Relaxed structures: amorphous SiO2/HfO2 with an oxide layer of 75% Cs and 25% P

Each slab has the added oxide between SiO2 below and HfO2 above. Learned potentials melted, quenched and relaxed it. DFT then relaxed only its middle, for up to 12 steps.

A slab (Cs6Hf24O104P2Si24), relaxed in r2SCAN:
160
Lattice="10.5 0 0 0 10.5 0 0 0 30" pbc="T T F"
O 5.556 5.339 5.045
O 2.915 6.08 5.072
O 3.831 10.454 5.085
O 4.749 7.971 5.166
O 6.627 9.704 5.189
O 1.243 9.675 5.32
O 7.293 3.114 5.597
Si 4.431 6.442 5.551
O 9.223 9.119 5.587
Si 5.069 9.499 5.625
O 1.045 4.351 5.706
O 0.517 7.113 5.704
Si 2.395 0.167 5.883
O 1.891 1.73 5.938
O 9.864 2.401 6.009
Si 6.113 4.17 6.044
Si 1.555 5.878 5.962
Si 0.204 8.68 6.096
Si 7.862 9.688 6.265
Si 0.844 2.901 6.442
O 4.822 3.277 6.516
Si 8.362 2.306 6.575
O 8.015 0.734 6.754
O 4.457 6.346 7.165
O 5.171 9.845 7.224
O 6.718 4.893 7.383
O 2.683 10.059 7.37
O 1.917 5.953 7.543
O 7.599 8.615 7.48
O 0.293 8.938 7.703
O 8.348 3.036 8.046
Si 4.509 2.993 8.096
O 0.941 3.118 8.056
Si 3.371 5.82 8.228
Si 4.021 10.445 8.205
O 3.85 1.557 8.295
Si 7.117 3.914 8.626
O 3.652 4.265 8.645
O 5.89 2.904 8.931
Si 7.673 8.535 9.086
Si 0.266 8.679 9.276
O 3.575 6.793 9.477
O 9.206 8.427 9.603
Si 0.685 3.132 9.683
O 1.018 7.333 9.732
O 6.82 7.285 9.681
O 4.174 9.806 9.65
O 7.09 9.891 9.741
O 7.317 4.756 9.987
O 0.98 9.953 9.992
O 0.79 4.687 10.217
O 1.804 2.074 10.3
O 9.814 2.506 10.29
Si 6.729 6.069 10.755
Si 0.88 6.184 10.873
Si 1.483 0.631 11.006
Si 3.777 6.737 11.067
O 5.166 5.883 11.277
Si 4.205 9.767 11.258
Si 7.25 10.101 11.349
O 8.082 0.944 11.631
O 2.887 0.127 11.741
O 2.357 6.171 11.675
O 3.987 8.218 11.707
Si 9.454 1.872 11.795
O 10.161 6.726 11.792
O 5.653 10.268 11.844
O 8.024 8.829 11.986
O 0.269 0.841 12.062
O 7.629 6.305 12.065
Si 8.779 7.411 12.51
O 9.219 2.873 12.944
Cs 6.387 2.956 13.566
O 9.133 7.613 14.007
Cs 1.288 8.559 14.358
Cs 9.531 4.838 14.955
Cs 7.974 9.415 16.061
O 6.137 1.776 16.154
O 6.742 6.73 16.334
Cs 2.761 3.401 16.424
O 1.923 6.561 16.497
O 7.34 4.351 16.94
O 4.986 5.135 17.325
P 6.472 5.59 17.259
O 0.073 8.111 17.322
Cs 4.485 8.681 17.395
P 0.847 6.769 17.506
O 9.018 1.443 17.57
Hf 7.213 2.31 17.608
O 10.38 5.578 17.624
O 6.67 6.015 18.801
O 6.368 0.678 18.879
O 3.476 0.241 19.039
O 1.3 6.956 19.026
O 3.489 3.342 19.128
O 0.786 10.478 19.142
O 0.712 3.293 19.196
O 6.066 3.265 19.177
O 8.71 3.459 19.189
Hf 9.973 1.616 19.39
O 3.982 6.834 19.386
Hf 10.281 8.7 19.371
Hf 4.685 5.034 19.494
Hf 4.621 1.689 19.627
Hf 9.938 5.022 19.623
O 8.745 9.862 19.561
O 9.091 7.046 19.739
Hf 7.199 10.473 20.624
Hf 2.081 3.363 20.743
Hf 7.338 6.721 20.695
Hf 2.243 10.438 20.684
O 8.505 1.597 20.831
Hf 7.396 3.35 20.772
Hf 2.527 7.02 20.779
O 3.275 5.051 21.01
O 6.521 8.571 21.005
O 3.306 8.787 21.049
O 3.301 1.685 21.149
O 8.504 5.044 21.102
O 0.737 5.086 21.141
O 5.981 5.127 21.139
O 0.75 8.584 21.108
O 0.752 1.627 21.179
O 5.965 1.627 21.231
O 1.92 3.368 22.841
O 7.17 3.369 22.839
O 1.923 6.862 22.844
O 7.17 6.865 22.84
O 1.919 10.367 22.839
O 7.169 10.367 22.837
O 4.641 3.378 23.035
O 9.893 3.37 23.035
O 4.642 6.873 23.034
O 9.894 6.867 23.034
O 4.642 10.375 23.033
O 9.892 10.366 23.031
Hf 0.507 1.619 23.322
Hf 5.757 1.626 23.321
Hf 0.511 5.119 23.326
Hf 5.76 5.124 23.323
Hf 0.508 8.618 23.322
Hf 5.757 8.623 23.321
Hf 3.172 3.374 24.427
Hf 8.422 3.368 24.424
Hf 3.175 6.871 24.428
Hf 8.423 6.867 24.424
Hf 3.172 10.373 24.423
Hf 8.42 10.367 24.422
O 1.876 1.624 24.797
O 4.318 1.625 24.847
O 7.126 1.622 24.795
O 9.567 1.616 24.845
O 1.88 5.118 24.802
O 7.13 5.119 24.797
O 1.876 8.623 24.797
O 4.318 8.625 24.846
O 7.125 8.621 24.796
O 9.567 8.617 24.846
O 4.324 5.126 24.854
O 9.572 5.119 24.852

A slab (Cs6Hf24O104P2Si24), relaxed in r2SCAN:
160
Lattice="10.5 0 0 0 10.5 0 0 0 30" pbc="T T F"
O 7.792 6.409 5.132
O 9.318 0.576 5.246
O 5.131 6.697 5.24
O 4.4 3.028 5.322
O 6.5 4.325 5.285
O 0.735 9.336 5.27
O 9.634 3.344 5.416
O 1.735 3.892 5.507
O 2.828 7.731 5.529
O 7.236 1.981 5.571
O 10.344 5.91 5.623
Si 6.416 5.857 5.707
Si 8.843 1.992 5.906
Si 5.953 2.95 5.887
O 9.013 8.357 5.886
Si 0.259 4.372 6.026
Si 9.833 9.723 5.982
Si 9.035 6.769 6.087
Si 2.049 9.017 6.127
Si 3.193 3.701 6.235
O 2.794 10.474 6.234
Si 3.943 6.858 6.343
O 3.531 5.275 6.716
O 6.294 5.914 7.336
O 3.059 2.506 7.358
O 9.304 1.963 7.475
O 5.747 2.725 7.476
Si 2.815 0.906 7.587
O 4.352 7.884 7.579
O 1.593 8.544 7.61
O 9.842 10.011 7.582
O 0.318 4.396 7.654
O 8.743 6.346 7.66
Si 10.226 0.905 8.309
O 1.346 0.961 8.278
Si 7.461 5.685 8.438
O 3.918 0.04 8.472
O 7.516 4.09 8.755
Si 4.153 8.945 8.804
Si 6.323 3.032 8.953
O 1.304 6.409 9.046
Si 1.45 8.001 9.119
Si 0.559 4.976 9.161
O 5.547 8.879 9.579
O 2.91 8.425 9.746
O 6.781 1.736 9.82
O 7.046 6.425 9.824
O 9.832 0.678 9.854
O 9.626 5.208 9.916
O 0.216 8.645 9.933
O 5.379 3.858 10.013
O 1.38 4.018 10.177
O 8.073 9.271 10.194
Si 9.62 9.698 10.52
Si 6.565 9.199 10.764
Si 6.743 1.418 11.447
O 7.799 3.941 11.368
Si 6.153 3.992 11.45
Si 9.124 4.89 11.428
Si 6.975 6.538 11.446
O 6.013 10.485 11.571
Si 1.462 4.218 11.846
O 6.455 7.995 11.859
O 8.462 6.269 12.047
O 8.193 1.305 12.082
O 5.878 5.468 12.065
O 9.78 9.726 12.118
O 5.858 2.588 12.215
O 10.341 4.348 12.302
O 2.335 5.405 12.342
O 1.932 2.744 12.459
Cs 3.498 8.148 12.711
Si 9.197 0.456 13.071
O 10.46 1.514 13.169
O 2.22 0.407 13.388
P 1.466 1.662 13.504
O 8.555 0.029 14.415
Cs 4.19 4.485 14.664
O 1.517 2.309 14.887
Cs 8.989 3.092 15.45
Cs 7.914 7.996 15.535
Cs 1.242 8.933 15.484
O 4.315 8.264 15.621
O 6.644 4.322 16.295
Cs 5.879 1.109 16.499
O 2.902 0.417 16.838
P 4.474 7.496 16.903
O 10.397 0.896 17.035
Hf 1.662 1.928 16.951
O 2.942 3.481 17.049
O 3.409 6.395 17.071
O 5.857 6.874 17.058
Hf 6.693 5.13 17.989
O 8.444 6.434 18.166
O 4.351 8.51 18.159
O 0.81 3.625 18.382
O 8.524 9.223 18.392
O 8.356 3.882 18.48
Hf 2.805 4.899 18.466
O 1.123 6.182 18.494
O 1.243 8.997 18.473
O 4.853 4.38 18.69
Hf 3.072 10.197 18.723
Hf 10.128 10.33 18.735
Hf 9.888 5.26 18.936
O 1.581 1.054 19.041
O 6.576 1.795 19.274
O 4.156 1.108 19.415
O 6.431 6.62 19.748
O 9.716 1.426 19.938
Hf 8.156 7.909 19.872
Hf 4.934 2.816 20.005
O 3.161 6.539 19.964
Hf 1.287 7.659 20.022
Hf 0.987 2.603 20.114
Hf 8.095 2.664 20.054
Hf 4.861 7.711 20.147
O 2.847 3.654 20.303
O 9.903 6.691 20.315
O 6.469 9.028 20.542
O 3.001 9.092 20.505
O 10.092 9.173 20.525
O 6.568 3.927 20.649
O 9.967 3.961 20.58
O 1.24 2.705 22.186
O 4.738 2.706 22.186
O 8.239 2.707 22.188
O 1.24 7.957 22.178
O 4.741 7.957 22.178
O 8.242 7.957 22.18
O 1.241 5.232 22.376
O 4.737 5.232 22.373
O 8.239 5.233 22.376
O 1.24 10.484 22.376
O 4.745 10.485 22.375
O 8.243 10.486 22.372
Hf 2.989 4.115 22.668
Hf 6.488 4.117 22.666
Hf 9.989 4.117 22.667
Hf 2.993 9.369 22.659
Hf 6.494 9.369 22.659
Hf 9.991 9.368 22.662
Hf 1.241 1.452 23.77
Hf 4.743 1.452 23.769
Hf 8.242 1.453 23.77
Hf 1.242 6.704 23.764
Hf 4.739 6.705 23.762
Hf 8.24 6.705 23.764
O 2.988 2.745 24.144
O 6.486 2.749 24.142
O 9.992 2.747 24.142
O 2.989 7.997 24.131
O 6.491 8 24.133
O 9.993 7.998 24.136
O 2.993 0.303 24.189
O 6.495 0.306 24.191
O 9.989 0.304 24.194
O 2.991 5.555 24.193
O 6.488 5.559 24.188
O 9.989 5.557 24.191

A slab (Cs6Hf24O104P2Si24), relaxed in r2SCAN:
160
Lattice="10.5 0 0 0 10.5 0 0 0 30" pbc="T T F"
O 3.676 7.601 5.022
O 5.307 5.463 5.237
O 3.082 10.198 5.155
O 2.122 2.226 5.318
O 2.661 4.949 5.312
O 0.123 4.007 5.513
O 5.762 9.239 5.528
Si 3.829 6.07 5.619
O 0.396 0.261 5.746
Si 4.127 9.036 5.701
O 7.866 4.524 5.77
O 7.292 7.121 5.762
O 8.358 9.813 5.825
Si 1.979 0.696 5.894
O 8.884 2.026 5.871
Si 1.704 3.715 5.875
Si 6.698 5.622 6.118
Si 9.169 3.607 6.196
Si 7.172 8.71 6.194
Si 9.377 0.523 6.324
O 3.804 6.419 7.201
O 4.008 9.13 7.317
O 2.336 0.606 7.489
O 1.901 3.538 7.477
O 6.119 5.39 7.669
O 9.402 3.874 7.781
O 7.287 8.563 7.828
O 9.405 0.626 7.951
O 8.967 6.445 8.065
Si 3.455 10.267 8.313
Si 4.685 5.792 8.393
Si 9.754 5.168 8.685
O 0.86 5.498 8.738
Si 8.414 7.812 8.739
O 4.608 0.813 8.835
Si 2.02 4.34 8.875
O 3.603 4.725 9.014
O 9.572 8.865 9.114
Si 9.595 10.457 9.423
O 5.04 6.78 9.617
O 2.93 9.458 9.605
O 9.245 4.827 10.125
O 0.484 0.275 10.185
O 1.595 3.507 10.208
O 7.827 7.295 10.159
Si 4.962 1.316 10.326
O 6.453 1.914 10.279
O 8.468 0.437 10.508
O 4.085 2.574 10.861
Si 3.427 9.456 11.147
Si 4.842 6.755 11.228
Si 7.661 1.597 11.299
O 4.706 10.487 11.258
O 8.541 2.895 11.639
Si 9.145 4.386 11.643
O 4.407 5.255 11.638
O 3.817 7.955 11.624
Si 0.821 0.275 11.789
Si 1.351 3.335 11.811
Si 7.773 7.029 11.752
Si 4.176 3.703 12.031
O 6.176 7.096 12.071
O 2.251 10.058 12.053
O 0.964 1.832 12.206
O 0.123 4.283 12.311
O 8.228 5.541 12.284
O 8.533 8.157 12.559
O 6.934 1.224 12.723
O 2.68 3.716 12.675
O 10.193 10.125 12.713
O 5.401 3.29 13.005
O 0.67 7.67 13.286
Si 9.934 8.598 13.352
P 6.224 2.18 13.84
Cs 5.731 8.957 14.496
O 5.269 1.323 14.588
O 7.29 2.919 14.577
O 9.321 8.962 14.857
Cs 9.873 3.844 15.525
Cs 2.159 6.458 15.62
O 9.342 6.514 15.577
Cs 2.347 10.484 16.024
P 9.363 7.923 16.108
Cs 6.358 5.696 16.194
Cs 7.761 0.587 16.594
O 4.151 8.21 16.731
O 0.172 8.305 16.823
O 8.039 8.262 16.827
O 2.406 1.809 18.643
O 2.287 7.036 18.589
O 5.994 7.041 18.634
O 5.904 1.845 18.691
O 9.415 1.852 18.664
O 2.393 4.268 18.724
O 5.918 4.297 18.74
O 9.384 4.286 18.736
Hf 4.16 8.234 18.663
O 2.349 9.554 18.68
O 5.979 9.576 18.674
O 9.387 7.052 18.774
O 9.366 9.593 18.803
Hf 0.621 8.234 19.01
Hf 7.664 8.238 19.052
Hf 0.669 2.985 19.193
Hf 4.149 2.987 19.171
Hf 7.645 3.017 19.221
Hf 2.429 0.335 20.225
Hf 5.873 0.344 20.227
Hf 2.399 5.723 20.19
Hf 5.878 5.728 20.231
Hf 9.411 0.404 20.27
Hf 9.4 5.691 20.259
O 4.136 6.781 20.301
O 0.674 1.54 20.534
O 7.653 1.535 20.527
O 4.139 1.559 20.525
O 0.658 6.796 20.509
O 7.635 6.789 20.534
O 4.156 9.547 20.618
O 0.641 4.268 20.713
O 4.153 4.27 20.706
O 7.653 4.272 20.737
O 0.663 9.52 20.682
O 7.625 9.52 20.707
O 2.398 0.17 22.378
O 5.899 0.173 22.372
O 9.389 0.172 22.375
O 2.401 5.422 22.382
O 5.903 5.424 22.384
O 9.392 5.423 22.386
O 2.403 2.893 22.571
O 5.9 2.896 22.576
O 9.398 2.896 22.574
O 2.402 8.143 22.574
O 5.904 8.142 22.577
O 9.401 8.142 22.574
Hf 0.651 4.009 22.863
Hf 4.152 4.009 22.865
Hf 7.649 4.012 22.868
Hf 0.65 9.257 22.859
Hf 4.154 9.256 22.858
Hf 7.651 9.258 22.858
Hf 2.401 1.42 23.961
Hf 5.899 1.418 23.961
Hf 9.397 1.422 23.96
Hf 2.402 6.672 23.966
Hf 5.903 6.671 23.971
Hf 9.4 6.673 23.97
O 0.643 0.125 24.331
O 4.153 0.122 24.331
O 7.646 0.125 24.332
O 0.652 5.375 24.338
O 4.151 5.375 24.34
O 7.648 5.376 24.348
O 0.652 2.566 24.383
O 4.148 2.565 24.39
O 7.649 2.567 24.39
O 0.651 7.818 24.388
O 4.152 7.817 24.388
O 7.654 7.82 24.392

A slab (Cs6Hf24O104P2Si24), relaxed in r2SCAN:
160
Lattice="10.5 0 0 0 10.5 0 0 0 31" pbc="T T F"
O 2.317 4.683 5.459
O 10.159 4.002 5.622
O 4.77 3.497 5.653
O 4.715 6.122 5.73
O 7.372 3.883 6.012
Si 3.841 4.795 6.052
O 1.594 2.268 6.233
Si 1.159 3.825 6.248
O 6.919 7.622 6.264
O 6.469 1.469 6.485
Si 6.066 3.047 6.536
O 2.811 0.039 6.606
Si 8.874 3.632 6.573
O 8.157 9.908 6.606
Si 5.41 7.195 6.74
O 4.389 8.449 6.808
O 8.982 2.022 6.867
O 9.612 7.793 7.02
Si 8.081 8.376 7.147
Si 7.846 0.887 7.162
Si 2.26 1.358 7.382
Si 3.17 9.232 7.499
O 3.602 4.779 7.651
O 1.856 8.238 7.665
O 1.033 4.197 7.835
O 8.996 4.578 7.896
O 5.712 3.369 8.108
Si 0.318 7.854 8.141
O 3.384 2.216 8.194
O 5.585 6.609 8.255
O 1.217 0.791 8.485
Si 4.162 3.597 8.593
O 7.768 0.681 8.748
Si 10.361 4.846 8.749
O 7.567 8.204 8.707
O 0.245 6.421 8.915
O 3.718 9.927 8.875
O 10.392 9.069 9.117
Si 6.257 7.598 9.377
Si 0.466 10.49 9.654
O 5.762 9.069 9.857
Si 8.171 1.082 10.249
O 4.155 4.006 10.157
O 10.265 4.282 10.249
O 9.783 0.838 10.324
Si 4.284 9.438 10.309
O 7.747 2.564 10.667
O 2.117 2.128 10.822
O 6.251 6.763 10.757
O 1.495 10.053 10.861
O 3.877 8.065 11.113
O 7.469 0.08 11.323
O 4 0.19 11.278
Si 2.484 0.681 11.481
Cs 9.024 7.934 11.595
Si 4.46 4.215 11.757
Si 5.053 7.143 11.841
Si 10.16 4.592 11.894
O 5.916 3.66 12.117
Si 7.462 3.182 12.183
O 4.343 5.769 12.196
O 8.588 4.329 12.329
Si 1.944 2.721 12.367
O 0.201 5.975 12.36
O 0.517 3.359 12.627
O 3.255 3.591 12.643
Si 7.185 0.364 12.913
O 2.139 1.181 13.007
O 5.71 7.897 13.079
O 7.681 1.873 13.159
O 5.661 0.021 13.416
O 7.773 9.543 13.717
Cs 1.53 8.391 13.93
Si 6.188 9.088 14.147
O 7.17 3.934 14.792
O 5.916 8.733 15.626
O 10.298 10.154 15.653
O 4.815 3.677 15.776
Cs 9.555 2.76 15.866
P 6.314 3.735 16.049
Cs 8.646 7.083 16.023
Cs 4.129 0.873 16.178
Cs 3.968 6.284 16.282
O 6.732 2.397 16.831
O 1.75 9.124 16.876
P 0.661 10.251 16.874
O 1.258 1.192 17.038
O 6.663 4.998 16.968
O 10.464 9.973 18.256
O 0.314 3.626 18.699
O 0.279 6.909 18.699
O 5.522 7.11 18.716
O 5.439 10.486 18.669
O 7.933 0.021 18.793
O 8.066 3.534 18.846
O 2.808 3.589 18.783
O 2.777 6.937 18.779
O 8.008 7.109 18.781
O 5.546 3.563 18.861
O 2.572 0.048 18.997
Hf 6.723 1.842 18.967
Hf 1.612 1.938 19.019
Hf 6.72 5.279 19.049
Hf 1.537 8.629 19.062
Hf 6.655 8.816 19.17
Hf 1.452 5.27 19.253
O 0.029 1.618 20.206
Hf 4.127 0.051 20.298
Hf 4.189 3.543 20.329
Hf 9.392 3.493 20.281
Hf 4.169 7.034 20.305
Hf 9.377 7.014 20.275
Hf 9.302 10.475 20.259
O 5.293 1.748 20.489
O 0.032 8.791 20.456
O 0.036 5.268 20.645
O 5.293 5.334 20.557
O 5.285 8.809 20.617
O 8.031 1.765 20.727
O 2.769 1.868 20.749
O 8.03 5.298 20.718
O 2.765 8.692 20.728
O 2.771 5.279 20.79
O 7.987 8.782 20.757
O 3.919 0.026 22.422
O 9.17 0.02 22.43
O 3.917 3.528 22.426
O 9.167 3.525 22.43
O 3.912 7.035 22.424
O 9.164 7.024 22.428
O 1.393 0.027 22.617
O 6.644 0.026 22.623
O 1.391 3.528 22.618
O 6.644 3.527 22.623
O 1.388 7.029 22.618
O 6.639 7.027 22.62
Hf 2.509 1.778 22.907
Hf 7.759 1.776 22.916
Hf 2.506 5.28 22.909
Hf 7.756 5.278 22.914
Hf 2.508 8.778 22.906
Hf 7.757 8.776 22.913
Hf 5.172 0.025 24.008
Hf 10.427 0.023 24.009
Hf 5.172 3.526 24.01
Hf 10.424 3.525 24.011
Hf 5.169 7.028 24.009
Hf 10.422 7.026 24.01
O 1.073 1.775 24.431
O 3.88 1.779 24.379
O 6.32 1.776 24.436
O 9.133 1.778 24.385
O 1.071 5.277 24.433
O 3.877 5.282 24.38
O 6.317 5.277 24.436
O 9.13 5.278 24.384
O 1.072 8.777 24.433
O 3.879 8.783 24.38
O 6.32 8.774 24.436
O 9.13 8.775 24.386

A slab (Cs6Hf24O104P2Si24), relaxed in r2SCAN:
160
Lattice="10.5 0 0 0 10.5 0 0 0 31" pbc="T T F"
O 1.498 8.148 5.457
O 4.139 8.991 5.586
O 9.318 9.075 5.558
O 6.758 9.815 5.826
O 3.448 6.298 5.876
Si 2.994 7.885 6.059
Si 0.307 8.926 6.248
O 0.81 10.486 6.351
Si 5.265 9.789 6.512
Si 8.231 9.89 6.484
O 5.073 0.924 6.687
O 8.931 0.849 6.876
O 4.364 3.748 6.917
O 0.397 2.699 7.129
Si 3.603 5.219 7.137
Si 0.012 1.104 7.239
Si 4.455 2.186 7.524
O 2.082 4.79 7.568
O 2.952 1.601 7.722
O 2.825 8.132 7.667
O 10.45 8.149 7.666
O 5.263 8.869 7.89
O 8.076 9.159 7.918
Si 1.056 3.74 8.237
O 4.382 6.175 8.245
O 8.307 6.559 8.337
Si 4.171 7.804 8.526
Si 9.045 8.014 8.495
O 0.596 0.721 8.737
O 5.297 2.321 8.923
O 6.665 4.502 9.038
O 10.365 4.466 9.044
Si 2.056 1.378 9.055
O 1.773 2.922 9.454
Si 7.573 5.769 9.548
Si 5.688 3.538 9.979
O 9.295 8.32 10.047
O 4.011 8.124 10.075
O 2.74 0.498 10.171
Cs 8.675 1.53 10.276
O 6.612 6.79 10.345
Si 10.272 4.945 10.569
O 8.702 5.338 10.648
O 0.906 6.078 10.712
O 4.305 3.923 10.782
O 6.681 3.257 11.264
O 0.061 3.84 11.711
Si 3.941 8.202 11.706
Si 9.383 8.519 11.663
Si 2.714 0.509 11.819
Si 6.702 7.039 11.967
O 9.415 10.067 12.019
Si 1.306 6.792 12.135
O 3.763 1.685 12.187
O 2.875 7.083 12.171
O 0.321 8.034 12.185
O 3.393 9.615 12.21
O 1.227 0.793 12.346
Si 3.879 3.283 12.28
O 8.093 7.783 12.315
O 5.402 7.913 12.314
O 6.659 5.597 12.679
Si 6.634 3.988 12.77
O 2.473 3.809 12.853
Si 0.909 4.174 13.095
Si 10.395 0.222 13.243
O 5.123 3.619 13.282
O 0.914 5.776 13.318
O 9.393 1.505 13.467
O 7.851 3.498 13.664
O 0.101 3.549 14.311
Si 9.146 2.782 14.413
O 0.259 9.831 14.434
O 5.097 9.446 15.605
O 8.818 2.457 15.954
Cs 8.607 8.048 16.113
O 8.675 4.921 16.205
Cs 5.576 4.817 16.318
O 4.771 7.188 16.68
Cs 1.546 0.684 16.882
Cs 1.835 6.866 16.916
P 5.013 8.672 16.908
Cs 5.88 1.187 17.093
P 8.838 3.706 17.068
O 0.105 8.944 17.722
O 6.379 8.921 17.692
O 10.156 3.534 17.801
O 3.816 9.23 17.772
O 7.619 3.381 17.945
O 8.641 7.75 19.474
O 1.888 2.649 19.569
O 5.169 2.655 19.558
O 5.228 5.125 19.599
O 1.861 5.15 19.592
O 1.843 7.861 19.586
Hf 10.479 8.984 19.595
O 8.681 10.334 19.556
O 1.756 10.384 19.621
O 5.195 7.862 19.706
O 5.299 10.407 19.69
O 8.782 4.863 19.76
Hf 6.949 8.959 19.814
Hf 0.203 3.939 19.854
Hf 6.889 3.924 19.902
Hf 3.506 9.061 19.902
Hf 3.523 3.783 20.112
O 10.283 2.288 20.886
O 7.217 2.284 20.979
Hf 1.731 1.169 21.102
Hf 5.284 1.202 21.136
Hf 8.751 6.462 21.104
Hf 8.776 0.934 21.198
Hf 1.764 6.54 21.154
Hf 5.228 6.506 21.18
O 10.467 7.535 21.24
O 7.019 7.566 21.379
O 3.516 2.344 21.482
O 3.49 7.62 21.47
O 0.12 5.015 21.589
O 6.939 5.032 21.598
O 3.526 5.078 21.639
O 0.027 10.333 21.609
O 7.003 10.278 21.615
O 3.5 10.351 21.57
O 1.767 0.965 23.283
O 5.252 0.957 23.277
O 8.772 0.96 23.282
O 1.769 6.214 23.278
O 5.268 6.21 23.281
O 8.75 6.213 23.283
O 1.762 3.691 23.48
O 5.261 3.681 23.464
O 8.757 3.687 23.47
O 1.767 8.937 23.47
O 5.265 8.933 23.472
O 8.769 8.937 23.48
Hf 0.009 4.802 23.763
Hf 3.515 4.804 23.761
Hf 7.007 4.806 23.765
Hf 7.015 10.048 23.762
Hf 0.019 10.056 23.769
Hf 3.516 10.055 23.763
Hf 1.763 2.218 24.867
Hf 5.259 2.217 24.859
Hf 8.76 2.22 24.861
Hf 1.767 7.471 24.861
Hf 5.264 7.467 24.865
Hf 8.763 7.466 24.867
O 0.017 0.928 25.24
O 3.511 0.926 25.239
O 7.01 0.926 25.225
O 0.012 6.177 25.229
O 3.517 6.177 25.233
O 7.009 6.175 25.243
O 0.005 3.368 25.289
O 3.517 3.369 25.289
O 7.007 3.367 25.289
O 0.019 8.617 25.292
O 3.514 8.619 25.291
O 7.014 8.617 25.292

A slab (Cs6Hf24O104P2Si24), relaxed in r2SCAN:
160
Lattice="10.5 0 0 0 10.5 0 0 0 31" pbc="T T F"
O 9.98 6.447 5.43
O 8.835 9.25 5.451
O 1.002 4.284 5.776
O 8.344 1.584 5.857
Si 9.176 7.733 6.068
O 4.013 0.08 6.231
O 3.7 4.014 6.193
O 8.813 4.104 6.171
O 5.351 8.254 6.224
O 2.123 1.965 6.297
Si 10.143 5.045 6.27
O 7.734 7.048 6.26
Si 8.335 0.041 6.379
O 6.27 3.27 6.442
Si 2.203 3.553 6.602
Si 7.845 2.907 6.693
O 1.362 9.98 6.655
O 6.756 10.362 6.719
O 5.545 5.747 6.812
Si 5.262 9.753 6.848
Si 2.582 0.539 6.884
Si 6.294 7.138 6.941
Si 5.084 4.227 7.01
O 10.095 8.07 7.365
O 9.394 0.018 7.635
Si 0.196 9.522 7.72
O 10.331 5.324 7.873
O 1.98 3.914 8.19
O 7.871 2.614 8.307
O 4.989 9.603 8.435
O 2.798 0.661 8.483
O 6.611 7.559 8.489
O 4.756 4.007 8.579
Si 0.583 4.335 8.919
O 10.26 2.956 9.092
O 3.599 6.494 9.215
O 0.914 9.46 9.169
Si 5.938 8.669 9.455
Si 8.811 2.529 9.64
Si 4.401 5.108 9.712
Si 2.091 10.382 9.711
O 0.745 4.921 10.418
Si 3.445 7.695 10.369
O 2.97 9.223 10.357
O 9.274 1.204 10.49
O 5.77 5.531 10.499
O 7.111 9.238 10.454
O 4.999 8.039 10.593
O 8.141 3.538 10.714
O 1.53 0.919 10.767
O 3.472 4.482 10.89
O 8.969 7.56 10.996
Si 0.101 1.246 11.478
O 2.698 6.982 11.6
P 7.869 8.326 11.57
Si 0.522 4.351 11.942
O 0.431 2.746 12
Si 3.123 5.503 12.125
Si 6.016 5.939 12.059
Si 8.227 3.913 12.304
O 6.742 7.405 12.256
O 9.586 4.803 12.526
O 10.409 0.225 12.672
O 6.994 4.865 12.724
O 8.153 9.353 12.686
O 1.815 4.859 12.836
O 4.569 5.8 12.859
O 8.063 2.567 13.169
Cs 5.54 0.66 13.701
Si 9.454 9.867 13.707
O 10.172 8.751 14.491
O 8.628 0.471 14.584
Si 8.518 2.115 14.725
O 9.694 2.974 15.238
Cs 9.268 6.165 15.299
Cs 1.872 2.685 15.513
O 7.131 2.162 15.653
O 4.84 2.998 15.81
P 6.089 2.847 16.627
O 1.212 5.082 16.584
Cs 4.1 5.867 16.755
O 6.681 4.26 16.98
Cs 1.265 9.09 17.252
O 6.006 2.032 17.879
O 9.067 4.734 17.976
Cs 9.605 1.785 18.241
Si 7.52 4.911 18.308
Hf 0.584 5.392 18.323
O 10.054 7.174 18.3
O 6.836 6.37 18.479
O 2.26 6.492 18.758
O 1.351 0.649 19.626
O 1.266 3.664 19.63
O 7.257 3.949 19.626
O 4.46 8.669 19.842
O 4.347 0.892 19.862
O 7.633 1.058 19.903
O 4.254 3.437 19.922
O 7.925 8.845 19.864
Hf 6.011 2.096 20.114
Hf 6.271 7.601 20.133
Hf 2.658 1.977 20.246
Hf 9.551 7.587 20.185
O 0.975 8.428 20.209
Hf 2.873 7.396 20.38
O 10.112 5.686 20.594
O 4.8 6.267 20.63
O 7.729 6.472 21.073
Hf 0.9 10.083 21.438
Hf 7.95 10.273 21.44
O 9.736 0.632 21.523
Hf 0.884 4.448 21.473
Hf 4.224 4.614 21.499
Hf 7.984 4.588 21.489
O 2.451 5.793 21.538
Hf 4.429 10.062 21.495
O 2.662 0.708 21.818
O 6.048 0.815 21.786
O 6.157 3.616 21.88
O 6.128 8.693 21.903
O 2.596 3.284 21.953
O 9.608 3.512 21.972
O 9.611 8.644 21.974
O 2.791 8.683 21.996
O 0.887 4.6 23.611
O 4.385 4.598 23.614
O 7.89 4.603 23.616
O 0.891 9.849 23.623
O 4.4 9.852 23.622
O 7.896 9.854 23.627
O 0.892 2.075 23.805
O 4.391 2.076 23.812
O 7.892 2.08 23.818
O 0.892 7.328 23.809
O 4.391 7.329 23.809
O 7.891 7.33 23.816
Hf 2.64 3.194 24.096
Hf 6.14 3.194 24.102
Hf 9.643 3.195 24.099
Hf 2.642 8.445 24.104
Hf 6.143 8.446 24.108
Hf 9.643 8.448 24.109
Hf 0.894 0.613 25.201
Hf 4.393 0.61 25.203
Hf 7.893 0.612 25.207
Hf 0.889 5.858 25.194
Hf 4.388 5.859 25.195
Hf 7.89 5.859 25.2
O 2.64 1.762 25.627
O 6.14 1.762 25.632
O 9.646 1.763 25.629
O 2.638 4.569 25.564
O 6.139 4.569 25.57
O 9.64 4.57 25.568
O 2.64 7.008 25.625
O 6.137 7.008 25.631
O 9.642 7.01 25.629
O 2.645 9.82 25.573
O 6.143 9.822 25.578
O 9.643 9.821 25.581
